Relaxed point defects in CaTi4P6O24 (R-3)

Each is one defect in a periodic cell, named by the atoms that it adds and removes. Nearby atoms may have rearranged, and its site needn't be the most stable one. Unless it was free, the lattice is the bulk crystal's, which may come from another functional.

O in place of one Ti atom (Ca3O73P18Ti11, charge +2), loosely relaxed in r2SCAN:
105
Lattice="0 4.8522 -7.3469 0 9.7045 7.3469 12.6065 7.2784 0" pbc="T T T"
Ca 12.435 12.12 -7.208
Ti 8.364 9.674 -6.806
O 7.203 8.581 -5.751
O 7.968 11.23 -5.793
O 11.866 13.657 -5.475
O 1.444 4.861 -5.399
O 11.643 11.059 -5.137
O 3.22 8.405 -4.516
O 5.705 7.177 -4.399
O 3.385 5.73 -4.171
Ti 0.056 4.912 -3.863
Ti 4.184 7.179 -3.343
Ti 8.425 14.605 -3.34
O 4.741 10.637 -3.088
O 1.112 3.735 -2.877
O 0.646 6.436 -2.935
O 11.311 11.944 -2.527
O 4.864 5.853 -1.951
O 2.674 7.496 -1.953
O 5.015 8.43 -2.01
O 7.012 14.353 -2
P 6.023 4.834 -1.851
O 9.267 15.773 -1.923
P 9.623 6.825 -1.777
P 1.174 7.315 -1.803
P 5.242 9.936 -1.819
P 1.824 12.35 -1.785
P 5.536 13.928 -1.841
P 9.518 17.291 -1.755
O 0.315 8.528 -1.661
O 6.748 10.164 -1.66
O 9.448 10.534 -1.687
O 9.314 13.112 -1.662
O 0.594 1.67 -1.554
P 1.497 2.891 -1.647
O 8.607 7.955 -1.618
O 4.727 15.189 -1.576
O 1.046 11.074 -1.5
P 10.151 11.859 -1.532
O 10.985 17.613 -1.509
O 6.885 5.283 -0.671
O 2.835 12.63 -0.702
O 5.502 12.968 -0.665
Ti 8.186 9.511 -0.618
O 4.472 10.376 -0.582
O 8.67 17.755 -0.578
O 1.316 4.015 -0.476
Ti 12.522 17.306 -0.457
O 1.249 6.583 -0.361
Ca 4.262 7.305 -0.037
Ca 8.416 14.586 -0.005
O 10.542 11.97 0.067
O 12.529 13.57 0.232
O 4.154 3.875 0.461
O 6.973 8.468 0.517
Ti 4.221 12.054 0.548
O 5.981 16.336 0.504
O 9.718 8.928 0.575
O 1.322 9.435 0.745
O 11.359 10.873 0.722
O 7.988 11 0.679
O 3.199 15.858 0.677
O 11.317 16.19 0.697
O 12.203 18.91 0.7
O 1.672 3.725 0.962
P 3.139 4.291 1.499
P 10.64 9.638 1.545
O 3.069 11 1.611
O 5.739 11.645 1.605
O 3.777 13.6 1.573
O 12.591 14.127 1.582
O 3.241 5.8 1.728
O 9.89 19.002 1.686
P 7.08 7.588 1.767
P 7.244 11.732 1.779
O 7.726 13.191 1.827
P 2.965 14.867 1.805
P 11.392 15.203 1.837
P 6.676 16.873 1.757
O 3.307 8.516 1.898
P 2.322 9.702 1.862
O 10.057 14.483 1.942
P 11.359 19.264 1.931
O 5.625 7.123 1.99
O 7.824 15.884 1.979
O 9.933 10.029 2.844
O 7.669 8.365 2.958
Ti 4.06 7.164 3.205
O 1.597 9.87 3.217
O 7.523 11.094 3.171
O 11.868 15.767 3.169
O 11.818 18.495 3.178
Ti 8.442 14.495 3.251
O 2.471 7.333 4.187
O 4.992 8.453 4.219
Ti 0.002 9.895 4.215
O 6.83 14.575 4.186
O 9.125 13.107 4.276
O 9.295 15.808 4.267
O 0.831 8.679 5.546
O 11.06 17.089 5.484
O 2.95 12.248 5.609
O 5.524 13.103 5.657
Ti 4.466 11.922 6.726
O 9.608 15.568 6.754

O in place of one Ti atom (Ca3O73P18Ti11, charge -6), loosely relaxed in r2SCAN:
105
Lattice="0 4.8522 -7.3469 0 9.7045 7.3469 12.6065 7.2784 0" pbc="T T T"
Ca 0.057 4.928 -7.136
Ti 8.36 9.79 -6.675
O 11.773 10.78 -5.704
O 8.019 11.396 -5.718
O 7.158 8.699 -5.649
O 11.888 13.593 -5.65
O 5.581 7.162 -4.457
O 3.349 8.54 -4.277
O 3.685 5.439 -4.159
O 10.127 14.768 -4.182
O 1.367 3.296 -3.272
Ti 3.847 7.095 -3.215
O 9.009 12.486 -3.239
Ti 8.588 14.278 -3.199
O 1.865 6.609 -3.099
O 4.892 10.76 -3.047
O 11.388 12.265 -2.947
O 5.267 8.455 -2.196
P 10.215 12.381 -2.061
O 6.931 14.297 -1.959
P 1.299 2.742 -1.927
P 5.463 9.93 -1.889
O 4.795 5.944 -1.809
P 1.761 12.086 -1.833
P 5.451 13.981 -1.848
O 8.856 15.973 -1.834
P 5.947 4.924 -1.749
P 9.63 6.977 -1.74
P 1.543 7.103 -1.691
O 0.418 8.142 -1.662
O 6.925 10.28 -1.725
P 9.443 17.348 -1.735
O 8.866 8.275 -1.602
O 10.97 17.319 -1.649
O 1.058 10.768 -1.536
O 9.577 11.005 -1.467
O 9.52 13.722 -1.492
O 4.678 15.242 -1.503
O 2.923 7.796 -1.438
O 2.748 2.634 -1.322
O 0.428 3.372 -0.843
O 2.781 12.414 -0.759
O 5.379 12.907 -0.758
O 1.302 6.034 -0.66
O 9.46 6.037 -0.555
Ti 8.493 9.916 -0.565
O 4.665 10.229 -0.598
O 11.195 12.531 -0.609
O 6.789 5.332 -0.543
Ti 12.465 16.88 -0.547
O 8.817 17.99 -0.502
Ca 4.687 7.655 -0.069
Ca 8.222 14.743 0.043
O 6.98 8.454 0.327
Ti 12.57 12.144 0.342
O 6.147 16.486 0.417
Ti 4.264 11.934 0.493
O 11.302 15.705 0.514
O 7.934 11.349 0.632
O 4.103 3.888 0.681
O 1.329 9.147 0.695
O 11.978 18.25 0.669
O 9.717 9.402 0.77
O 3.591 15.875 0.86
O 1.662 4.229 1.369
O 2.969 10.903 1.454
O 11.429 11.154 1.541
O 4.024 13.489 1.456
O 12.323 13.702 1.647
O 1.748 14.455 1.6
P 3.099 4.396 1.717
P 7.086 7.759 1.684
O 5.718 11.536 1.652
P 2.3 9.575 1.776
P 10.836 9.776 1.806
P 3.18 14.735 1.8
P 11.371 14.86 1.794
P 6.595 16.973 1.802
O 9.816 18.952 1.752
P 11.36 19.084 1.805
O 3.447 5.889 1.899
O 3.403 8.505 1.851
P 7.22 11.816 1.905
O 7.453 13.369 1.947
O 5.675 7.174 1.961
O 9.897 14.426 2.007
O 7.809 16.029 2.059
O 7.403 8.769 2.732
O 11.802 15.702 3.008
O 1.609 9.705 3.127
O 11.782 18.41 3.141
Ti 4.101 7.163 3.182
O 7.674 11.209 3.184
Ti 8.371 14.621 3.285
O 2.461 7.12 4.148
Ti 12.59 17.053 4.149
O 4.858 8.595 4.195
O 6.786 14.711 4.315
O 9.198 15.995 4.311
O 9.124 13.312 4.36
O 0.725 8.354 5.449
O 0.803 10.936 5.442
O 11.134 16.987 5.51
O 5.408 13.213 5.687
Ti 4.342 12.032 6.838

O in place of one Ti atom (Ca3O73P18Ti11, charge +1, atomic moments summing to 0.9 μB), loosely relaxed in r2SCAN:
105
Lattice="0 4.8522 -7.3469 0 9.7045 7.3469 12.6065 7.2784 0" pbc="T T T"
Ti 8.395 9.664 -6.813
O 7.237 8.56 -5.768
O 8.028 11.223 -5.773
O 11.819 13.661 -5.458
O 1.414 4.942 -5.436
O 11.664 11.014 -5.267
O 7.709 13.205 -4.354
O 5.831 7.19 -4.27
O 3.496 8.577 -4.326
O 3.383 5.869 -4.232
Ti 0.04 4.848 -3.937
Ti 4.251 7.222 -3.279
Ti 8.407 14.616 -3.318
O 1.055 3.512 -3.223
O 4.787 10.704 -3.028
O 0.715 6.278 -2.891
O 11.299 11.889 -2.566
O 4.909 5.868 -1.935
O 2.705 7.4 -1.892
O 4.993 8.484 -1.909
O 7.005 14.425 -1.946
O 9.276 15.77 -1.926
P 1.367 2.88 -1.815
P 6.052 4.843 -1.82
P 9.62 6.834 -1.801
P 1.212 7.17 -1.764
P 5.246 9.992 -1.759
P 1.802 12.305 -1.795
P 5.508 14.044 -1.802
P 9.556 17.287 -1.788
O 9.446 10.505 -1.687
O 9.313 13.083 -1.689
O 8.588 7.948 -1.62
O 0.338 8.383 -1.641
O 6.759 10.18 -1.619
P 10.158 11.831 -1.557
O 1.128 10.962 -1.544
O 11.031 17.561 -1.549
O 0.828 3.754 -0.732
O 2.77 12.656 -0.685
O 6.911 5.318 -0.65
Ti 8.193 9.501 -0.603
O 5.448 13.092 -0.617
O 8.698 17.783 -0.632
O 4.487 10.477 -0.539
Ti 12.575 17.206 -0.502
O 1.267 6.435 -0.323
Ca 4.293 7.226 0.015
Ca 8.479 14.526 -0.005
Ca 12.47 7.378 0.066
O 10.511 11.958 0.053
O 12.552 13.466 0.239
O 3.979 3.96 0.526
O 7.003 8.452 0.547
O 9.693 8.945 0.593
Ti 4.183 12.132 0.564
O 3.09 15.921 0.62
O 11.354 16.117 0.648
O 5.815 16.408 0.605
O 12.247 18.812 0.631
O 1.394 9.371 0.703
O 7.943 10.999 0.69
O 11.31 10.904 0.77
O 1.631 4.045 1.475
P 10.609 9.659 1.564
O 3.026 11.049 1.604
O 5.701 11.696 1.629
O 3.74 13.689 1.574
O 12.595 14.059 1.564
O 9.928 18.951 1.609
P 3.11 4.409 1.694
P 7.133 7.575 1.796
P 2.364 9.699 1.833
P 7.208 11.734 1.791
O 7.719 13.184 1.842
P 2.925 14.959 1.785
P 11.411 15.144 1.802
P 6.656 16.872 1.782
P 11.404 19.21 1.842
O 3.365 5.923 1.877
O 3.416 8.575 1.888
O 10.054 14.455 1.9
O 7.791 15.838 1.911
O 5.692 7.113 2.042
O 9.905 10.055 2.86
O 11.865 15.708 3.128
O 11.834 18.447 3.095
Ti 4.109 7.22 3.243
O 1.617 9.802 3.176
O 7.476 11.086 3.182
Ti 8.449 14.49 3.234
O 2.502 7.356 4.197
Ti 0.029 9.868 4.166
O 9.183 13.097 4.232
O 6.863 14.529 4.218
O 9.272 15.826 4.236
O 5.007 8.549 4.253
O 11.043 17.112 5.443
O 0.731 8.555 5.514
O 0.7 11.178 5.508
O 2.881 12.418 5.587
O 5.513 13.144 5.738
O 4.701 10.455 5.777
O 9.617 15.567 6.72
Ti 4.319 12.04 6.755

O in place of one Ti atom (Ca3O73P18Ti11, charge -5, atomic moments summing to 0.9 μB), relaxed in r2SCAN:
105
Lattice="0 4.8522 -7.3469 0 9.7045 7.3469 12.6065 7.2784 0" pbc="T T T"
Ca 0 4.956 -7.091
Ti 8.361 9.753 -6.696
O 7.132 8.691 -5.673
O 8.056 11.372 -5.729
O 11.685 10.82 -5.633
O 11.951 13.681 -5.556
O 5.548 7.185 -4.447
O 3.331 8.57 -4.268
O 3.651 5.474 -4.206
O 10.109 14.813 -4.197
O 9.18 12.466 -3.292
O 1.146 3.425 -3.174
Ti 3.833 7.101 -3.222
Ti 8.602 14.308 -3.194
O 1.85 6.638 -3.096
O 4.933 10.769 -3.052
O 11.335 12.316 -2.971
O 5.266 8.457 -2.185
P 10.149 12.355 -1.959
O 6.936 14.338 -1.995
P 1.259 2.746 -1.891
P 5.47 9.931 -1.886
P 5.457 14.003 -1.865
O 8.966 15.923 -1.862
P 5.949 4.929 -1.753
O 4.785 5.935 -1.841
P 1.785 12.087 -1.843
P 9.464 17.34 -1.753
P 9.643 6.94 -1.743
P 1.548 7.104 -1.674
O 6.944 10.258 -1.701
O 0.411 8.127 -1.609
O 8.859 8.228 -1.578
O 1.089 10.763 -1.556
O 10.985 17.385 -1.62
O 9.603 10.957 -1.45
O 2.754 2.659 -1.431
O 2.926 7.785 -1.411
O 9.383 13.631 -1.41
O 2.81 12.41 -0.773
O 11.285 12.546 -0.77
O 5.409 12.946 -0.758
O 0.459 3.289 -0.692
O 1.319 5.987 -0.681
O 9.476 5.975 -0.577
O 4.679 10.247 -0.6
O 6.777 5.37 -0.546
Ti 8.473 9.845 -0.536
Ti 12.495 16.921 -0.534
O 8.746 17.933 -0.542
Ca 4.709 7.618 -0.07
Ca 8.131 14.826 0.05
Ti 0.001 4.861 0.352
O 7.024 8.478 0.371
O 6.098 16.462 0.436
Ti 4.276 11.943 0.485
O 11.297 15.791 0.537
O 4.005 3.869 0.66
O 1.349 9.165 0.7
O 7.981 11.266 0.678
O 12.064 18.34 0.658
O 9.761 9.308 0.765
O 3.506 15.856 0.788
O 1.607 4.321 1.445
O 11.332 11.202 1.442
O 4.023 13.498 1.448
O 2.995 10.915 1.464
O 5.739 11.534 1.634
O 12.281 13.715 1.562
O 1.719 14.402 1.597
P 3.075 4.424 1.733
P 7.127 7.731 1.704
O 9.825 18.879 1.695
P 2.325 9.585 1.78
P 10.832 9.799 1.792
P 3.147 14.729 1.767
P 11.358 14.892 1.777
P 6.56 16.972 1.81
P 11.361 19.09 1.805
O 3.48 5.904 1.876
O 3.426 8.512 1.85
P 7.236 11.787 1.916
O 7.49 13.333 1.943
O 5.71 7.173 1.964
O 9.887 14.461 1.987
O 7.766 16.024 2.077
O 7.463 8.704 2.79
O 11.828 15.669 3.017
O 1.628 9.714 3.131
O 11.78 18.387 3.128
Ti 4.12 7.17 3.181
O 7.653 11.175 3.211
Ti 8.375 14.611 3.28
O 2.486 7.117 4.136
Ti 12.605 17.038 4.146
O 4.872 8.603 4.184
O 9.131 13.281 4.333
O 6.794 14.697 4.315
O 9.217 15.978 4.297
O 0.75 8.355 5.441
O 0.8 10.939 5.437
O 11.14 16.976 5.518
O 5.42 13.217 5.714
O 4.68 10.412 5.81
Ti 4.311 12.035 6.81
